Relaxed crystal structures

K2YSbSe4 (P2/m), relaxed in r2SCAN+rVV10:
{"group": "P2/m", "cell": {"a": 7.288, "b": 4.176, "c": 7.917, "beta": 107.57}, "sites": [["Y", "1a", 0, 0, 0], ["Sb", "1e", 0.5, 0.5, 0], ["K", "1f", 0, 0.5, 0.5], ["K", "1g", 0.5, 0, 0.5], ["Se", "2m", 0.2618, 0, 0.7911], ["Se", "2n", 0.7652, 0.5, 0.7924]]}

K2LuSbSe4 (P2/m), relaxed in r2SCAN+rVV10:
{"group": "P2/m", "cell": {"a": 7.226, "b": 4.128, "c": 7.901, "beta": 107.37}, "sites": [["Lu", "1a", 0, 0, 0], ["Sb", "1e", 0.5, 0.5, 0], ["K", "1f", 0, 0.5, 0.5], ["K", "1g", 0.5, 0, 0.5], ["Se", "2m", 0.2575, 0, 0.7924], ["Se", "2n", 0.7706, 0.5, 0.7956]]}

K4Lu3SbSe8 (R-3m), relaxed in r2SCAN+rVV10:
{"group": "R-3m", "cell": {"a": 8.247, "c": 22.604}, "sites": [["Sb", "3a", 0, 0, 0], ["Lu", "9e", 0.5, 0, 0], ["K", "3b", 0, 0, 0.5], ["K", "9d", 0.5, 0, 0.5], ["Se", "6c", 0, 0, 0.2653], ["Se", "18h", 0.4973, 0.5027, 0.265]]}

K2GeSiSe4 (I-42m), relaxed in r2SCAN+rVV10:
{"group": "I-42m", "cell": {"a": 7.891, "c": 6.879}, "sites": [["K", "4c", 0, 0.5, 0], ["Ge", "2b", 0, 0, 0.5], ["Si", "2a", 0, 0, 0], ["Se", "8i", 0.1635, 0.1635, 0.202]]}

K2SbAsSe4 (C2), relaxed in r2SCAN+rVV10:
{"group": "C2", "cell": {"a": 8.814, "b": 9.484, "c": 7.036, "beta": 120.68}, "sites": [["Sb", "2a", 0, 0.11, 0], ["As", "2b", 0, 0.9459, 0.5], ["K", "2a", 0, 0.6704, 0], ["K", "2b", 0, 0.3756, 0.5], ["Se", "4c", 0.2098, 0.9401, 0.959], ["Se", "4c", 0.207, 0.0976, 0.4753]]}

K2GaSbSe4 (C2), relaxed in r2SCAN:
{"group": "I2", "cell": {"a": 8.21, "b": 8.089, "c": 7.013, "beta": 96.75}, "sites": [["Ga", "2a", 0, 0, 0], ["Sb", "2b", 0, 0.0365, 0.5], ["K", "2a", 0, 0.4893, 0], ["K", "2b", 0, 0.5112, 0.5], ["Se", "4c", 0.1887, 0.161, 0.2101], ["Se", "4c", 0.8495, 0.839, 0.2266]]}

K2YScSe4 (P2/m), relaxed in r2SCAN+rVV10:
{"group": "P2/m", "cell": {"a": 7.066, "b": 4.079, "c": 7.895, "beta": 107.34}, "sites": [["Y", "1a", 0, 0, 0], ["Sc", "1e", 0.5, 0.5, 0], ["K", "1f", 0, 0.5, 0.5], ["K", "1g", 0.5, 0, 0.5], ["Se", "2m", 0.277, 0, 0.8001], ["Se", "2n", 0.754, 0.5, 0.7948]]}

K2ZrGeSe4 (I-42m), relaxed in r2SCAN:
{"group": "I-42m", "cell": {"a": 8.094, "c": 7.263}, "sites": [["K", "4c", 0, 0.5, 0], ["Ge", "2b", 0, 0, 0.5], ["Zr", "2a", 0, 0, 0], ["Se", "8i", 0.1656, 0.1656, 0.2335]]}

K2TiGeSe4 (I-42m), relaxed in r2SCAN:
{"group": "I-42m", "cell": {"a": 8.035, "c": 7.067}, "sites": [["K", "4c", 0, 0.5, 0], ["Ge", "2b", 0, 0, 0.5], ["Ti", "2a", 0, 0, 0], ["Se", "8i", 0.1597, 0.1597, 0.2233]]}

K2TiGeSe4 (I-42m), relaxed in r2SCAN+rVV10:
{"group": "I-42m", "cell": {"a": 7.926, "c": 7.037}, "sites": [["K", "4c", 0, 0.5, 0], ["Ge", "2b", 0, 0, 0.5], ["Ti", "2a", 0, 0, 0], ["Se", "8i", 0.1619, 0.1619, 0.2238]]}

K2TiGeSe4 (Fddd), relaxed in r2SCAN+rVV10:
{"group": "Fddd", "origin": 2, "cell": {"a": 6.773, "b": 13.207, "c": 22.478}, "sites": [["K", "16g", 0.125, 0.125, 0.443], ["Ge", "8a", 0.125, 0.125, 0.125], ["Ti", "8b", 0.125, 0.125, 0.625], ["Se", "32h", 0.0949, 0.2745, 0.9326]]}
